Relaxed structures: Pm-3m CuAu3(100) on P4/nmm AgLaOS(102)

3 cells of CuAu3(100) on 1 of AgLaOS(102), with [010] along [010]; the film is strained by +1.3% and +1.0% in the plane and −1.6% along its normal. The learned potential PET-MAD placed the film on the substrate, for up to three pairs of terminations. DFT then relaxed up to 6 Å on each side of the interface, with the rest of the substrate held and the rest of the film rigid, and the same atoms of each slab alone.

The interface (12 Ag, 27 Au, 9 Cu, 12 La, 12 O and 12 S atoms), relaxed in r2SCAN+rVV10:
84
Lattice="4.0521 0 0 0 12.118 0 0 0 43.2" pbc="T T F"
O 0.002 4.626 7.492
S 0.002 1.232 7.756
Ag 0.003 10.714 7.787
La 2.024 3.716 8.225
La 0 6.855 8.225
S 2.029 9.266 8.348
Ag 2.027 0.139 8.939
O 2.026 5.942 8.975
Ag 4.051 1.325 10.447
O 0.001 7.306 10.481
S 0.005 3.929 10.789
La 4.05 9.608 11.119
La 2.025 6.397 11.327
S 2.028 12.057 11.601
O 2.026 8.682 11.934
Ag 2.025 2.601 11.963
Ag 0 3.988 13.445
O 0 10.047 13.445
S 0 6.635 13.789
La 0 0.2 14.128
La 2.026 9.132 14.268
S 2.026 2.696 14.607
Ag 2.026 5.343 14.951
O 2.026 11.402 14.951
O 0 0.639 16.457
Ag 0 6.698 16.457
S 0 9.345 16.801
La 0 2.909 17.14
La 2.026 11.842 17.281
S 2.026 5.406 17.62
O 2.026 1.994 17.964
Ag 2.026 8.053 17.964
O 0 3.365 19.437
Ag 0 9.492 19.556
S 0 12.044 19.855
La 0 5.622 20.086
La 2.026 2.418 20.282
S 2.026 8.159 20.632
O 2.026 4.72 20.925
Ag 2.025 11.049 21.181
O 0 6.072 22.443
S 0 2.627 22.706
Ag 0 0.076 23.125
La 0 8.303 23.073
La 2.026 5.145 23.224
S 2.027 10.666 23.745
O 2.026 7.421 23.942
Ag 2.025 1.851 24.156
Au 4.051 5.291 25.916
Cu 2.024 7.431 25.884
Au 4.051 9.616 25.904
Cu 2.023 11.644 25.851
Au 4.051 1.493 25.962
Cu 2.025 3.52 26.229
Au 4.051 7.528 27.748
Au 2.025 1.401 27.9
Au 2.025 5.573 27.926
Au 2.024 9.523 27.87
Au 4.051 11.539 27.916
Au 4.05 3.479 28.049
Cu 2.024 7.554 29.824
Cu 2.024 11.517 29.842
Au 4.051 1.417 29.886
Cu 2.024 3.474 29.877
Au 4.051 5.581 29.873
Au 4.05 9.5 29.853
Au 2.024 1.462 31.832
Au 4.05 3.481 31.833
Au 2.024 5.501 31.832
Au 4.05 7.52 31.833
Au 2.024 9.541 31.832
Au 4.05 11.56 31.833
Au 4.05 1.461 33.787
Cu 2.024 3.484 33.834
Au 4.05 5.5 33.787
Cu 2.024 7.523 33.834
Au 4.05 9.539 33.787
Cu 2.024 11.563 33.834
Au 2.025 1.461 35.728
Au 4.051 3.48 35.732
Au 2.025 5.5 35.728
Au 4.051 7.519 35.732
Au 2.025 9.54 35.728
Au 4.051 11.558 35.732

The strained slab of Pm-3m CuAu3(100) alone (27 Au and 9 Cu atoms), relaxed in r2SCAN+rVV10:
36
Lattice="4.0521 0 0 0 12.118 0 0 0 23.04" pbc="T T F"
Au 4.05 1.472 6.613
Au 4.05 5.511 6.613
Au 4.05 9.55 6.613
Cu 2.024 3.492 6.834
Cu 2.024 7.532 6.834
Cu 2.024 11.571 6.834
Au 2.024 1.472 8.624
Au 4.05 3.492 8.606
Au 2.024 5.512 8.624
Au 4.05 7.531 8.606
Au 2.024 9.551 8.624
Au 4.05 11.571 8.606
Au 4.051 1.473 10.582
Cu 2.024 3.493 10.558
Au 4.051 5.512 10.582
Cu 2.024 7.532 10.558
Au 4.051 9.551 10.582
Cu 2.024 11.572 10.558
Au 2.025 1.474 12.547
Au 4.051 3.493 12.548
Au 2.025 5.513 12.547
Au 4.051 7.532 12.548
Au 2.025 9.552 12.547
Au 4.051 11.571 12.548
Au 4.05 1.472 14.502
Cu 2.025 3.495 14.55
Au 4.05 5.512 14.502
Cu 2.025 7.535 14.55
Au 4.05 9.551 14.502
Cu 2.025 11.574 14.55
Au 2.025 1.473 16.443
Au 0 3.491 16.447
Au 2.025 5.512 16.443
Au 0 7.531 16.447
Au 2.025 9.551 16.443
Au 0 11.57 16.447

The interface (12 Ag, 27 Au, 9 Cu, 12 La, 12 O and 12 S atoms), relaxed in r2SCAN+rVV10:
84
Lattice="4.0521 0 0 0 12.118 0 0 0 43.2" pbc="T T F"
O 0.002 4.626 7.333
S 0.002 1.232 7.597
Ag 0.003 10.714 7.628
La 2.024 3.716 8.067
La 0 6.855 8.066
S 2.029 9.266 8.189
Ag 2.027 0.139 8.78
O 2.026 5.942 8.817
Ag 4.051 1.325 10.288
O 0.001 7.306 10.322
S 0.005 3.929 10.631
La 4.05 9.608 10.96
La 2.025 6.397 11.168
S 2.028 12.057 11.442
Ag 2.025 2.601 11.804
O 2.026 8.682 11.776
Ag 0 3.988 13.286
O 0 10.047 13.286
S 0 6.635 13.63
La 0 0.2 13.969
La 2.026 9.132 14.11
S 2.026 2.696 14.448
Ag 2.026 5.343 14.792
O 2.026 11.402 14.792
O 0 0.639 16.299
Ag 0 6.698 16.299
S 0 9.345 16.643
La 0 2.909 16.981
La 2.026 11.842 17.122
S 2.026 5.406 17.461
O 2.026 1.994 17.805
Ag 2.026 8.053 17.805
O 4.051 3.354 19.299
Ag 4.051 9.461 19.36
S 4.051 12.048 19.656
La 4.051 5.605 19.956
La 2.025 2.406 20.135
S 2.025 8.129 20.47
O 2.024 4.7 20.802
Ag 2.025 10.966 20.881
O 4.05 6.038 22.328
S 4.048 2.596 22.618
Ag 4.048 0.034 22.789
La 4.05 8.312 22.925
La 2.024 5.128 23.101
S 2.023 10.664 23.438
O 2.024 7.423 23.697
Ag 2.02 1.681 24.022
Au 2.018 11.514 25.861
Au 4.044 1.481 25.985
Au 4.043 5.446 26.028
Au 2.017 7.467 25.964
Au 2.017 3.522 26.109
Au 4.043 9.477 26.066
Au 2.017 1.328 27.905
Cu 4.043 7.509 27.933
Cu 4.043 11.529 27.911
Cu 4.043 3.448 27.988
Au 2.017 5.555 27.997
Au 2.016 9.533 27.956
Au 4.043 1.43 29.899
Au 2.016 3.433 29.855
Au 4.043 5.467 29.947
Au 2.015 7.514 29.931
Au 4.042 9.515 29.925
Au 2.015 11.525 29.917
Au 2.017 1.434 31.874
Cu 4.038 3.455 31.892
Au 2.017 5.473 31.874
Cu 4.038 7.495 31.892
Au 2.017 9.512 31.874
Cu 4.038 11.534 31.892
Au 4.043 1.435 33.859
Au 2.014 3.453 33.86
Au 4.043 5.475 33.859
Au 2.014 7.492 33.86
Au 4.043 9.514 33.859
Au 2.014 11.532 33.86
Cu 4.043 3.456 35.647
Cu 4.043 7.495 35.647
Cu 4.043 11.534 35.647
Au 2.019 1.43 35.874
Au 2.019 5.47 35.874
Au 2.019 9.509 35.874

The strained slab of Pm-3m CuAu3(100) alone (27 Au and 9 Cu atoms), relaxed in r2SCAN+rVV10:
36
Lattice="4.0521 0 0 0 12.118 0 0 0 23.04" pbc="T T F"
Au 4.037 1.423 6.593
Au 2.012 3.442 6.591
Au 4.037 5.462 6.593
Au 2.012 7.482 6.591
Au 4.037 9.502 6.593
Au 2.012 11.521 6.591
Au 2.011 1.423 8.534
Cu 4.037 3.444 8.494
Au 2.011 5.462 8.534
Cu 4.037 7.483 8.494
Au 2.011 9.501 8.534
Cu 4.037 11.523 8.494
Au 4.038 1.424 10.487
Au 2.011 3.443 10.474
Au 4.038 5.463 10.487
Au 2.011 7.482 10.474
Au 4.038 9.502 10.487
Au 2.011 11.521 10.474
Au 2.013 1.423 12.447
Au 2.013 5.462 12.447
Au 2.013 9.502 12.447
Cu 4.034 3.445 12.466
Cu 4.034 7.484 12.466
Cu 4.034 11.523 12.466
Au 4.039 1.425 14.433
Au 2.01 3.442 14.433
Au 4.039 5.464 14.433
Au 2.01 7.482 14.433
Au 4.039 9.504 14.433
Au 2.01 11.521 14.433
Cu 4.038 3.445 16.22
Cu 4.038 7.484 16.22
Cu 4.038 11.524 16.22
Au 2.014 1.42 16.447
Au 2.014 5.459 16.447
Au 2.014 9.498 16.447
